Relaxed point defects in RhTaO4 (P2/c)

Each is one defect in a periodic cell, named by the atoms that it adds and removes. Nearby atoms may have rearranged, and its site needn't be the most stable one. Unless it was free, the lattice is the bulk crystal's, which may come from another functional.

One O vacancy (O63Rh16Ta16, charge +2), loosely relaxed in r2SCAN:
95
Lattice="9.2407 -5.7001 0.0691 -9.2407 -5.7001 -0.0691 -0.0395 -5.7001 -10.1314" pbc="T T T"
Ta -4.656 -11.398 -10.162
Rh -2.345 -14.273 -10.135
Ta -0.034 -11.406 -10.115
Rh -2.353 -8.544 -10.126
O -3.637 -9.91 -9.402
O 0.986 -9.911 -9.389
O 1.021 -15.614 -9.348
O -3.377 -12.699 -9.286
O 1.257 -12.692 -9.253
O 5.618 -9.942 -9.337
O 1.262 -6.993 -9.256
O 5.884 -12.671 -9.225
O -5.775 -11.328 -8.477
O 3.507 -8.522 -8.471
O -5.805 -8.398 -8.477
O -1.256 -14.147 -8.424
O -1.119 -11.344 -8.446
O 3.539 -11.334 -8.438
O -1.21 -8.413 -8.421
O -1.058 -5.64 -8.445
Ta 2.455 -7.231 -7.719
Rh 0.01 -15.46 -7.636
Ta -2.358 -12.739 -7.586
Ta 2.33 -12.726 -7.599
Rh -4.651 -9.812 -7.641
Rh -0.025 -9.813 -7.611
Ta -2.335 -7.049 -7.62
Rh 4.658 -9.872 -7.547
O 1.23 -14.131 -6.804
O -3.581 -11.345 -6.778
O -3.447 -8.418 -6.825
O 1.17 -8.359 -6.819
O 1.078 -11.328 -6.749
O 5.717 -11.343 -6.662
O 5.8 -8.437 -6.736
O -5.935 -6.988 -5.954
O -1.293 -12.702 -5.941
O -5.675 -9.903 -5.881
O -1.286 -6.958 -5.931
O 3.198 -6.902 -5.943
O -1.022 -9.906 -5.84
O 3.608 -9.895 -5.784
O -0.958 -4.233 -5.842
Ta -4.648 -11.379 -5.096
Ta 0 -11.394 -5.078
Rh -6.961 -8.553 -5.116
Rh -2.318 -8.552 -5.095
Rh 2.272 -8.52 -5.071
Ta -4.646 -5.7 -5.071
Rh 6.923 -8.564 -5.007
Ta -0.239 -5.696 -4.8
O 0.963 -7.169 -4.355
O 0.988 -12.897 -4.303
O -3.615 -7.198 -4.347
O 5.579 -7.212 -4.315
O 1.249 -4.457 -4.253
O -3.352 -10.109 -4.245
O 1.287 -10.104 -4.21
O -3.331 -4.417 -4.199
O -1.098 -11.466 -3.412
O -5.825 -8.68 -3.385
O -1.176 -8.697 -3.369
O -5.725 -5.767 -3.417
O 3.484 -5.764 -3.389
O 3.391 -8.658 -3.331
O -1.236 -5.823 -3.257
O -1.216 -2.999 -3.33
Ta -2.302 -10.038 -2.564
Rh -4.626 -7.284 -2.571
Ta 2.283 -4.342 -2.552
Ta 2.3 -10.038 -2.519
Rh -0.014 -7.297 -2.513
Rh 4.574 -7.253 -2.519
Ta -2.413 -4.251 -2.456
Rh -0.013 -1.577 -2.536
O -3.416 -8.672 -1.757
O 1.087 -11.469 -1.674
O 1.17 -8.688 -1.709
O -3.561 -5.756 -1.69
O 1.059 -5.759 -1.673
O 5.71 -5.765 -1.662
O 1.164 -2.986 -1.722
O 5.73 -8.62 -1.635
O -1.284 -10.11 -0.863
O -5.908 -4.411 -0.905
O 3.326 -4.417 -0.879
O -5.632 -7.192 -0.803
O -1.301 -4.412 -0.847
O -1 -7.216 -0.742
O 3.582 -7.183 -0.737
O -1.015 -1.495 -0.749
Rh 2.314 -8.551 0.014
Ta 4.629 -5.706 -0.014
Rh 2.311 -2.864 -0.03
Ta -0.007 -0.02 -0.017

One O vacancy (O63Rh16Ta16, charge +1, atomic moments summing to 0.9 μB), loosely relaxed in r2SCAN:
95
Lattice="9.2407 -5.7001 0.0691 -9.2407 -5.7001 -0.0691 -0.0395 -5.7001 -10.1314" pbc="T T T"
Ta -4.647 -11.391 -10.155
Ta -0.044 -17.077 -10.1
Ta -0.038 -11.402 -10.114
Rh -2.342 -8.53 -10.135
O 1.026 -15.616 -9.355
O -3.633 -9.9 -9.411
O 0.985 -9.906 -9.393
O 5.606 -9.919 -9.354
O -3.375 -12.685 -9.292
O 1.25 -12.691 -9.252
O 1.256 -6.994 -9.256
O 5.881 -12.668 -9.224
O -5.777 -11.328 -8.483
O -1.115 -11.338 -8.451
O 3.485 -8.508 -8.456
O -5.809 -8.403 -8.473
O -1.276 -14.154 -8.448
O 3.525 -11.345 -8.435
O -1.215 -8.421 -8.42
O -1.078 -5.672 -8.425
Ta 2.429 -7.209 -7.706
Ta -2.315 -12.796 -7.606
Ta 2.305 -12.753 -7.587
Rh -9.154 -9.893 -7.618
Rh 4.645 -9.872 -7.555
Rh -4.649 -9.822 -7.642
Rh -0.025 -9.814 -7.611
Ta -2.345 -7.063 -7.616
O 1.227 -14.145 -6.781
O -3.573 -11.354 -6.788
O -3.454 -8.433 -6.819
O 1.167 -8.364 -6.811
O 1.074 -11.33 -6.741
O 5.707 -11.348 -6.667
O 5.775 -8.433 -6.732
O -5.93 -6.986 -5.956
O -1.287 -12.703 -5.939
O -5.659 -9.899 -5.874
O -1.291 -6.977 -5.933
O 3.201 -6.903 -5.939
O -1.019 -9.91 -5.839
O 3.607 -9.903 -5.788
O -0.986 -4.239 -5.816
Ta -4.625 -11.381 -5.119
Ta 0 -11.399 -5.065
Rh -6.945 -8.552 -5.111
Rh -2.319 -8.561 -5.09
Rh 2.28 -8.527 -5.067
Ta -4.647 -5.699 -5.069
Rh 6.915 -8.559 -5.011
Ta -0.203 -5.7 -4.852
O -3.616 -7.199 -4.352
O 0.981 -7.18 -4.361
O 0.997 -12.897 -4.305
O 5.578 -7.212 -4.309
O 1.259 -4.454 -4.254
O -3.344 -10.119 -4.242
O 1.287 -10.104 -4.204
O -3.34 -4.411 -4.202
O -1.103 -11.463 -3.409
O -5.814 -8.679 -3.377
O -1.183 -8.694 -3.364
O -5.735 -5.756 -3.421
O 3.494 -5.761 -3.395
O 3.387 -8.664 -3.324
O -1.218 -5.803 -3.297
O -1.216 -2.987 -3.335
Rh -4.632 -7.272 -2.577
Ta 2.293 -4.346 -2.558
Ta -2.308 -10.037 -2.543
Ta 2.287 -10.04 -2.501
Rh -0.013 -7.282 -2.529
Rh 4.574 -7.253 -2.519
Ta -2.4 -4.252 -2.47
Rh -0.011 -1.571 -2.531
O -3.444 -8.676 -1.786
O 1.075 -11.463 -1.662
O 1.165 -8.674 -1.71
O 1.062 -5.755 -1.676
O 5.702 -5.764 -1.654
O -3.56 -5.746 -1.696
O 1.172 -2.983 -1.73
O 5.741 -8.619 -1.643
O -1.285 -10.106 -0.861
O -5.902 -4.402 -0.903
O -1.293 -4.402 -0.856
O 3.322 -4.412 -0.874
O -5.63 -7.182 -0.806
O -1.01 -7.195 -0.766
O -0.999 -1.476 -0.755
O 3.585 -7.172 -0.739
Rh -2.328 -8.545 -0.037
Rh 2.318 -8.543 0.015
Ta 4.619 -5.696 0.004
Rh 2.309 -2.855 -0.031

One Rh vacancy (O64Rh15Ta16, charge -3), loosely relaxed in r2SCAN:
95
Lattice="9.2407 -5.7001 0.0691 -9.2407 -5.7001 -0.0691 -0.0395 -5.7001 -10.1314" pbc="T T T"
Ta -4.623 -11.412 -10.113
Ta 4.533 -11.393 -10.055
Ta -9.264 -11.309 -10.041
O 1.06 -15.617 -9.499
O -3.616 -9.896 -9.41
O 0.966 -9.93 -9.381
O 5.572 -9.893 -9.362
O -3.37 -12.695 -9.275
O 1.208 -12.725 -9.304
O 1.267 -7 -9.256
O 5.821 -12.699 -9.231
O -1.322 -14.128 -8.528
O -1.099 -11.363 -8.469
O -5.749 -11.337 -8.499
O -5.812 -8.414 -8.489
O -1.165 -5.714 -8.468
O 3.471 -11.339 -8.407
O -1.208 -8.446 -8.412
O 3.394 -8.427 -8.38
Ta -2.306 -7.05 -7.658
Ta -2.242 -12.855 -7.591
Ta 2.183 -12.854 -7.612
Rh -0.031 -9.853 -7.6
Rh -4.638 -9.823 -7.635
Rh 4.578 -9.823 -7.565
Ta 2.244 -7.052 -7.546
O -3.531 -11.34 -6.794
O -3.454 -8.427 -6.819
O 1.145 -8.445 -6.789
O 1.263 -14.125 -6.672
O 1.038 -11.363 -6.732
O 5.686 -11.339 -6.702
O 5.753 -8.415 -6.711
O 1.106 -5.713 -6.731
O -5.932 -6.994 -5.995
O -1.27 -12.725 -5.896
O -1.329 -7.001 -5.946
O 3.357 -6.998 -5.902
O -5.632 -9.893 -5.838
O -1.026 -9.931 -5.819
O 3.557 -9.895 -5.79
O -1.122 -4.219 -5.706
Ta -0.042 -5.607 -5.229
Ta -4.593 -11.395 -5.147
Ta 4.562 -11.412 -5.086
Rh -2.333 -8.556 -5.084
Rh -6.901 -8.533 -5.072
Ta 0.012 -11.4 -5.019
Rh 6.888 -8.557 -4.972
Rh 2.268 -8.513 -5.035
O -3.641 -7.179 -4.352
O 1.051 -12.872 -4.288
O 5.623 -7.166 -4.251
O 0.955 -7.144 -4.288
O -3.331 -10.123 -4.226
O 1.27 -10.087 -4.186
O 1.262 -4.399 -4.208
O 5.825 -10.099 -4.147
O -5.735 -5.748 -3.452
O -1.122 -11.458 -3.394
O -1.095 -5.765 -3.39
O 3.535 -5.753 -3.385
O -5.77 -8.675 -3.342
O -1.217 -8.676 -3.335
O 3.39 -8.679 -3.314
O -1.195 -2.968 -3.331
Rh -4.63 -7.249 -2.57
Ta -2.305 -4.376 -2.61
Ta 2.307 -4.342 -2.57
Ta 2.285 -10.075 -2.458
Ta -2.328 -10.041 -2.5
Rh -0.015 -7.257 -2.549
Rh 4.61 -7.272 -2.501
Rh -0.005 -1.557 -2.52
O -3.49 -8.674 -1.797
O 1.074 -11.464 -1.678
O 1.174 -8.668 -1.738
O 5.829 -8.678 -1.689
O 1.101 -5.758 -1.676
O -3.527 -5.748 -1.685
O 1.198 -2.974 -1.734
O 5.684 -5.754 -1.616
O -1.285 -10.099 -0.86
O -5.845 -4.397 -0.92
O -1.29 -4.387 -0.882
O -5.621 -7.179 -0.786
O -1.073 -7.171 -0.781
O 3.597 -7.166 -0.75
O 3.31 -4.421 -0.842
O -0.98 -1.445 -0.784
Rh -2.361 -8.533 -0.066
Ta -0.033 -5.7 -0.05
Rh 2.333 -8.554 -0.027
Rh 2.312 -2.855 0.015
Rh -2.289 -2.813 -0.035

One Ta vacancy (O64Rh16Ta15, charge -5), loosely relaxed in r2SCAN:
95
Lattice="9.2407 -5.7001 0.0691 -9.2407 -5.7001 -0.0691 -0.0395 -5.7001 -10.1314" pbc="T T T"
Rh -2.386 -14.235 -10.13
Ta -4.677 -11.366 -10.08
Rh 2.218 -14.275 -9.999
O -3.597 -9.913 -9.41
O 1.01 -9.926 -9.396
O 5.861 -12.702 -9.306
O 5.543 -9.909 -9.34
O 1.322 -7.063 -9.293
O 1.074 -15.645 -9.232
O -3.39 -12.655 -9.232
O 1.195 -12.69 -9.223
O -1.132 -11.332 -8.476
O 3.49 -11.328 -8.465
O -1.168 -8.398 -8.497
O -1.192 -14.117 -8.406
O -5.717 -11.317 -8.445
O -5.772 -8.393 -8.414
O 3.398 -8.416 -8.384
O -1.191 -5.526 -8.208
Ta -2.229 -6.949 -7.775
Ta 2.182 -7.033 -7.68
Rh 0.023 -15.514 -7.625
Ta -2.312 -12.785 -7.59
Ta 2.308 -12.736 -7.605
Rh -4.58 -9.801 -7.608
Rh -0.022 -9.813 -7.617
Rh 4.571 -9.828 -7.57
O 1.222 -14.107 -6.795
O -3.386 -8.39 -6.81
O 1.151 -8.408 -6.775
O 5.778 -8.435 -6.762
O 5.634 -11.374 -6.714
O -3.51 -11.34 -6.748
O 1.066 -11.321 -6.728
O 1.097 -5.624 -6.717
O -1.283 -12.68 -5.919
O 3.291 -12.673 -5.889
O -5.626 -9.891 -5.862
O -1.332 -7.024 -5.946
O 3.328 -6.978 -5.909
O -1.008 -9.923 -5.843
O 3.584 -9.9 -5.776
O -1.056 -4.196 -5.781
Rh -6.938 -8.551 -5.124
Rh -2.332 -8.573 -5.096
Ta -4.641 -5.7 -5.1
Ta -0.079 -5.714 -5.132
Ta 0.039 -11.385 -5
Rh 2.291 -8.526 -5.036
Rh 6.898 -8.549 -5.009
Ta 4.6 -5.7 -5.031
O 1.015 -12.903 -4.352
O -3.625 -7.2 -4.357
O 0.967 -7.176 -4.29
O 5.585 -7.209 -4.27
O -3.37 -10.121 -4.223
O 1.291 -10.075 -4.187
O -3.332 -4.426 -4.243
O 1.242 -4.419 -4.213
O -1.139 -11.475 -3.415
O -5.819 -8.665 -3.37
O -1.192 -8.692 -3.357
O -1.107 -5.778 -3.404
O 3.468 -5.76 -3.384
O -5.675 -5.726 -3.418
O 3.344 -8.712 -3.32
O -1.263 -2.992 -3.337
Rh -4.612 -7.271 -2.563
Ta -2.222 -10.066 -2.452
Rh -0.02 -7.286 -2.516
Rh 4.538 -7.299 -2.524
Ta -2.349 -4.364 -2.527
Ta 2.27 -4.314 -2.54
Rh -0.062 -1.583 -2.509
Ta 2.186 -10.152 -2.356
O 1.151 -11.573 -1.924
O -3.439 -8.684 -1.748
O 5.731 -8.706 -1.719
O -3.532 -5.771 -1.668
O 1.09 -5.767 -1.656
O 5.675 -5.783 -1.687
O 1.151 -2.981 -1.727
O 1.127 -8.7 -1.636
O -1.237 -4.409 -0.91
O 3.349 -4.444 -0.9
O -1.115 -1.456 -0.902
O -1.363 -10.036 -0.838
O -5.583 -7.19 -0.793
O -5.902 -4.397 -0.826
O -1.05 -7.172 -0.737
O 3.557 -7.187 -0.722
Ta 4.635 -5.734 -0.051
Rh -2.259 -2.824 -0.133
Ta -0.001 -5.7 0.001
Rh 2.345 -2.864 -0.002

One Ta vacancy (O64Rh16Ta15, charge -4, atomic moments summing to 0.9 μB), loosely relaxed in r2SCAN:
95
Lattice="9.2407 -5.7001 0.0691 -9.2407 -5.7001 -0.0691 -0.0395 -5.7001 -10.1314" pbc="T T T"
Rh -2.387 -14.236 -10.137
Ta -4.68 -11.368 -10.077
Rh 2.215 -14.276 -10.017
O -3.592 -9.902 -9.409
O 1.006 -9.923 -9.393
O 5.862 -12.706 -9.3
O 5.542 -9.912 -9.344
O 1.314 -7.065 -9.289
O 1.098 -15.626 -9.215
O -3.391 -12.652 -9.237
O 1.203 -12.692 -9.225
O -1.131 -11.328 -8.476
O 3.497 -11.327 -8.462
O -1.178 -8.395 -8.493
O -1.196 -14.107 -8.417
O -5.731 -11.304 -8.45
O -5.785 -8.386 -8.424
O 3.397 -8.411 -8.381
O -1.196 -5.517 -8.22
Ta -2.236 -6.935 -7.76
Ta 2.179 -7.036 -7.672
Rh 0.018 -15.503 -7.645
Ta -2.319 -12.774 -7.592
Ta 2.312 -12.721 -7.597
Rh -4.588 -9.791 -7.611
Rh -0.026 -9.808 -7.618
Rh 4.574 -9.824 -7.571
O 1.213 -14.097 -6.797
O -3.519 -11.331 -6.754
O -3.395 -8.38 -6.81
O 1.148 -8.406 -6.771
O 5.786 -8.433 -6.761
O 5.634 -11.367 -6.714
O 1.069 -11.314 -6.734
O 1.074 -5.619 -6.719
O -1.285 -12.677 -5.924
O 3.285 -12.675 -5.883
O -5.633 -9.886 -5.86
O -1.334 -7.022 -5.941
O 3.325 -6.974 -5.908
O -1.017 -9.918 -5.841
O 3.587 -9.9 -5.779
O -1.035 -4.199 -5.799
Rh -6.951 -8.551 -5.12
Rh -2.339 -8.572 -5.097
Ta -4.64 -5.7 -5.1
Ta -0.074 -5.729 -5.112
Ta 0.032 -11.371 -5.018
Rh 2.298 -8.529 -5.036
Rh 6.91 -8.549 -5.012
Ta 4.599 -5.7 -5.031
O -3.628 -7.201 -4.354
O 0.993 -12.901 -4.333
O 0.977 -7.182 -4.292
O 5.592 -7.213 -4.274
O -3.366 -10.126 -4.224
O 1.293 -10.078 -4.191
O -3.325 -4.425 -4.249
O 1.244 -4.423 -4.208
O -1.116 -11.481 -3.413
O -5.828 -8.667 -3.372
O -1.189 -8.694 -3.362
O -1.111 -5.786 -3.398
O 3.476 -5.769 -3.378
O -5.676 -5.732 -3.418
O 3.354 -8.719 -3.323
O -1.254 -3.002 -3.335
Rh -4.615 -7.275 -2.563
Ta -2.221 -10.063 -2.459
Rh -0.015 -7.292 -2.515
Rh 4.547 -7.308 -2.522
Ta -2.354 -4.378 -2.533
Ta 2.277 -4.325 -2.539
Rh -0.061 -1.595 -2.486
Ta 2.195 -10.165 -2.372
O 1.154 -11.581 -1.912
O -3.438 -8.688 -1.752
O 5.744 -8.712 -1.708
O -3.539 -5.773 -1.67
O 1.088 -5.771 -1.656
O 5.689 -5.795 -1.682
O 1.154 -2.991 -1.716
O 1.137 -8.704 -1.64
O -1.244 -4.407 -0.907
O 3.351 -4.447 -0.895
O -1.138 -1.47 -0.915
O -1.354 -10.034 -0.844
O -5.583 -7.187 -0.789
O -5.903 -4.392 -0.832
O -1.046 -7.175 -0.741
O 3.551 -7.196 -0.724
Ta 4.639 -5.731 -0.054
Rh -2.254 -2.821 -0.115
Ta -0.001 -5.699 0.001
Rh 2.348 -2.863 0.004

One Ta vacancy (O64Rh16Ta15, charge -6, atomic moments summing to 1 μB), loosely relaxed in r2SCAN:
95
Lattice="9.2407 -5.7001 0.0691 -9.2407 -5.7001 -0.0691 -0.0395 -5.7001 -10.1314" pbc="T T T"
Rh -2.384 -14.238 -10.13
Ta -4.671 -11.365 -10.075
Ta -0.04 -11.399 -10.13
Rh 2.215 -14.274 -9.99
O -3.585 -9.916 -9.415
O 1.014 -9.923 -9.392
O 5.839 -12.68 -9.288
O 5.534 -9.904 -9.343
O 1.321 -7.059 -9.289
O 1.083 -15.651 -9.231
O -3.388 -12.662 -9.23
O 1.175 -12.676 -9.209
O -1.142 -11.331 -8.468
O 3.483 -11.324 -8.466
O -1.149 -8.402 -8.472
O -1.188 -14.125 -8.408
O -5.712 -11.321 -8.437
O -5.74 -8.398 -8.396
O 3.395 -8.416 -8.38
O -1.192 -5.531 -8.214
Ta -2.226 -6.959 -7.787
Ta 2.18 -7.027 -7.676
Rh 0.024 -15.522 -7.627
Ta -2.301 -12.785 -7.591
Ta 2.321 -12.756 -7.622
Rh -4.565 -9.806 -7.6
Rh -0.013 -9.817 -7.608
Rh 4.572 -9.83 -7.57
O 1.227 -14.115 -6.795
O -3.378 -8.391 -6.808
O 1.156 -8.41 -6.774
O 5.782 -8.44 -6.766
O -3.498 -11.362 -6.735
O 5.639 -11.375 -6.71
O 1.082 -11.341 -6.722
O 1.092 -5.63 -6.71
O -5.943 -6.979 -5.959
O -1.268 -12.689 -5.922
O -5.625 -9.892 -5.861
O -1.336 -7.021 -5.942
O 3.331 -6.98 -5.908
O -1.008 -9.923 -5.833
O 3.584 -9.901 -5.778
O -1.056 -4.198 -5.791
Rh -6.939 -8.552 -5.121
Rh -2.331 -8.573 -5.094
Ta -4.64 -5.7 -5.1
Ta -0.095 -5.713 -5.118
Ta 0.054 -11.387 -5.013
Rh 2.291 -8.527 -5.038
Rh 6.898 -8.548 -5.011
Ta 4.599 -5.7 -5.03
O -3.624 -7.199 -4.355
O 1.016 -12.903 -4.342
O 0.968 -7.177 -4.3
O 5.585 -7.209 -4.273
O -3.372 -10.12 -4.224
O 1.295 -10.078 -4.19
O -3.338 -4.421 -4.242
O 1.227 -4.411 -4.21
O -1.134 -11.469 -3.423
O -5.823 -8.66 -3.366
O -1.196 -8.691 -3.359
O -1.124 -5.759 -3.41
O -5.68 -5.724 -3.422
O 3.455 -5.737 -3.397
O 3.337 -8.709 -3.324
O -1.268 -2.984 -3.338
Rh -4.613 -7.269 -2.562
Ta -2.222 -10.072 -2.455
Rh -0.028 -7.282 -2.525
Rh 4.524 -7.293 -2.533
Ta -2.362 -4.343 -2.508
Ta 2.259 -4.314 -2.54
Rh -0.065 -1.576 -2.506
Ta 2.185 -10.141 -2.345
O 1.151 -11.568 -1.918
O -3.436 -8.683 -1.753
O 1.108 -8.697 -1.661
O 5.697 -8.701 -1.737
O -3.526 -5.774 -1.666
O 1.1 -5.768 -1.663
O 5.67 -5.778 -1.695
O 1.146 -2.974 -1.725
O -1.215 -4.423 -0.923
O 3.347 -4.436 -0.902
O -1.125 -1.448 -0.903
O -1.362 -10.04 -0.843
O -5.575 -7.194 -0.79
O -5.881 -4.418 -0.843
O -1.054 -7.175 -0.74
O 3.544 -7.183 -0.719
Ta 4.63 -5.734 -0.056
Rh -2.257 -2.824 -0.142
Rh 2.344 -2.86 -0.003

One interstitial O atom (O65Rh16Ta16, charge -2), loosely relaxed in r2SCAN:
97
Lattice="9.2407 -5.7001 0.0691 -9.2407 -5.7001 -0.0691 -0.0395 -5.7001 -10.1314" pbc="T T T"
Ta -9.255 -11.387 -10.186
Ta -4.594 -11.464 -10.11
Rh 2.265 -8.559 -10.106
Ta -0.054 -11.47 -9.938
Ta 4.469 -11.433 -9.941
O 1.768 -12.402 -9.624
O 0.974 -15.557 -9.409
O -3.718 -9.863 -9.449
O 0.946 -9.894 -9.351
O 5.555 -9.911 -9.394
O -3.3 -12.717 -9.273
O 1.266 -6.98 -9.253
O 5.872 -12.68 -9.208
O -5.756 -11.33 -8.487
O -1.483 -10.953 -8.523
O -1.106 -5.684 -8.467
O -1.551 -14.477 -8.363
O 3.319 -14.048 -8.371
O -1.224 -8.376 -8.431
O 3.429 -8.394 -8.381
O -0.023 -12.675 -8.283
O 3.492 -11.272 -8.294
Ta -2.034 -12.716 -7.665
Ta 1.957 -12.72 -7.663
Rh -0.041 -15.573 -7.604
Rh -4.685 -9.792 -7.641
Rh -0.086 -9.782 -7.578
Ta -2.356 -7.056 -7.584
Ta 2.293 -7.063 -7.564
Rh 4.658 -9.751 -7.542
O -3.543 -11.333 -6.805
O -3.472 -8.419 -6.815
O 1.19 -8.44 -6.775
O 1.159 -14.184 -6.709
O 5.715 -11.306 -6.694
O 5.805 -8.277 -6.706
O 1.082 -5.647 -6.714
O 1.072 -11.208 -6.612
O 3.214 -12.684 -5.975
O -1.298 -12.676 -5.871
O -1.294 -7.017 -5.928
O 3.313 -6.999 -5.887
O -5.642 -9.916 -5.85
O -1.022 -9.907 -5.798
O 3.631 -9.877 -5.787
O -1.029 -4.256 -5.83
Ta -4.575 -11.42 -5.169
Ta 4.525 -11.464 -5.089
Rh -6.939 -8.574 -5.109
Rh -2.335 -8.568 -5.064
Rh 2.311 -8.562 -5.031
Rh 6.907 -8.575 -5.024
Ta -0.014 -5.724 -5.03
Ta -0.007 -11.38 -4.937
O -3.679 -7.223 -4.37
O 1.016 -12.906 -4.31
O 1.002 -7.221 -4.312
O 5.652 -7.192 -4.296
O -3.342 -10.131 -4.225
O -3.36 -4.465 -4.236
O 1.273 -4.439 -4.189
O 1.274 -10.095 -4.138
O -5.756 -5.765 -3.469
O -5.845 -8.71 -3.361
O -1.146 -5.812 -3.415
O 3.531 -5.772 -3.38
O -1.149 -11.485 -3.344
O -1.23 -8.721 -3.333
O 3.463 -8.694 -3.317
O -1.166 -3.023 -3.348
Rh -4.671 -7.278 -2.58
Ta -2.311 -4.356 -2.552
Ta -2.402 -10.072 -2.486
Ta 2.352 -10.029 -2.46
Rh -0.025 -7.286 -2.535
Rh 4.663 -7.27 -2.531
Ta 2.28 -4.428 -2.486
Rh 0 -1.595 -2.522
O -3.484 -8.654 -1.783
O 1.213 -8.656 -1.753
O 1.086 -11.471 -1.669
O 5.832 -8.675 -1.711
O -3.559 -5.777 -1.694
O 0.984 -5.727 -1.685
O 1.191 -2.995 -1.708
O 5.657 -5.746 -1.592
O -1.278 -10.138 -0.873
O -5.899 -4.499 -0.876
O -1.298 -4.455 -0.871
O 3.757 -7.254 -0.788
O -5.62 -7.216 -0.778
O 3.299 -4.451 -0.802
O -0.981 -1.505 -0.753
O -0.956 -7.23 -0.743
Rh -2.336 -8.596 -0.049
Rh 2.399 -8.527 -0.034
Rh -2.308 -2.856 -0.031

One interstitial O atom (O65Rh16Ta16, charge -1, atomic moments summing to 0.9 μB), loosely relaxed in r2SCAN:
97
Lattice="9.2407 -5.7001 0.0691 -9.2407 -5.7001 -0.0691 -0.0395 -5.7001 -10.1314" pbc="T T T"
Ta -9.258 -11.392 -10.181
Ta -4.61 -11.461 -10.078
Rh 2.27 -8.552 -10.108
Ta -0.03 -11.453 -9.963
Ta 4.467 -11.448 -9.958
O 1.782 -12.4 -9.618
O -3.71 -9.86 -9.457
O 0.97 -15.559 -9.406
O 0.952 -9.883 -9.353
O 5.543 -9.914 -9.383
O 1.268 -6.978 -9.252
O -3.305 -12.718 -9.248
O 5.872 -12.679 -9.212
O -1.484 -10.912 -8.551
O -5.771 -11.326 -8.475
O -1.124 -5.665 -8.469
O -1.505 -14.403 -8.383
O 3.334 -14.045 -8.374
O -1.219 -8.358 -8.435
O 3.419 -8.386 -8.375
O -0.017 -12.622 -8.284
O 3.504 -11.248 -8.301
Ta 1.972 -12.716 -7.657
Ta -2.002 -12.618 -7.679
Rh -0.057 -15.565 -7.606
Rh -4.679 -9.797 -7.645
Rh -0.084 -9.767 -7.58
Ta -2.362 -7.052 -7.578
Rh 4.648 -9.747 -7.528
Ta 2.27 -7.056 -7.548
O -3.539 -11.362 -6.804
O -3.466 -8.428 -6.819
O 1.184 -8.441 -6.763
O 1.159 -14.184 -6.727
O 5.697 -11.306 -6.691
O 5.896 -8.385 -6.741
O 1.056 -5.64 -6.719
O 1.079 -11.2 -6.612
O 3.216 -12.686 -5.975
O -1.3 -12.69 -5.881
O -5.638 -9.92 -5.86
O -1.297 -7.015 -5.925
O 3.33 -7.015 -5.892
O -1.023 -9.914 -5.805
O 3.633 -9.887 -5.784
O -1.024 -4.26 -5.83
Ta -4.59 -11.413 -5.147
Rh -6.941 -8.578 -5.118
Rh -2.33 -8.574 -5.068
Ta -4.717 -5.782 -5.133
Rh 2.316 -8.57 -5.027
Rh 6.901 -8.589 -5.041
Ta -0.02 -5.737 -5
Ta 0.003 -11.381 -4.939
O -3.669 -7.233 -4.371
O 1.01 -12.917 -4.319
O 1.008 -7.229 -4.31
O 5.656 -7.207 -4.31
O -3.342 -10.134 -4.225
O -3.355 -4.469 -4.236
O 1.272 -4.441 -4.192
O 1.278 -10.101 -4.136
O -5.759 -5.779 -3.455
O -1.152 -11.489 -3.351
O -5.844 -8.712 -3.371
O -1.157 -5.814 -3.402
O 3.528 -5.777 -3.387
O -1.214 -3.017 -3.37
O -1.228 -8.725 -3.335
O 3.46 -8.709 -3.315
Rh -4.663 -7.286 -2.574
Ta -2.391 -10.081 -2.49
Rh -0.029 -7.292 -2.53
Rh 4.661 -7.279 -2.541
Ta -2.338 -4.373 -2.522
Ta 2.279 -4.412 -2.484
Rh -0.016 -1.603 -2.534
Ta 2.344 -10.038 -2.448
O -3.461 -8.653 -1.763
O 1.069 -11.482 -1.675
O 1.207 -8.663 -1.747
O 5.819 -8.676 -1.705
O -3.571 -5.782 -1.682
O 0.988 -5.732 -1.686
O 1.188 -2.992 -1.713
O 5.652 -5.748 -1.601
O -1.287 -10.133 -0.864
O -5.909 -4.505 -0.864
O -1.283 -4.444 -0.879
O 3.752 -7.262 -0.8
O -5.608 -7.216 -0.784
O 3.302 -4.448 -0.807
O -0.984 -1.5 -0.763
O -0.966 -7.232 -0.734
Rh -2.34 -8.594 -0.026
Rh 2.397 -8.53 -0.03
Rh -2.306 -2.849 -0.032
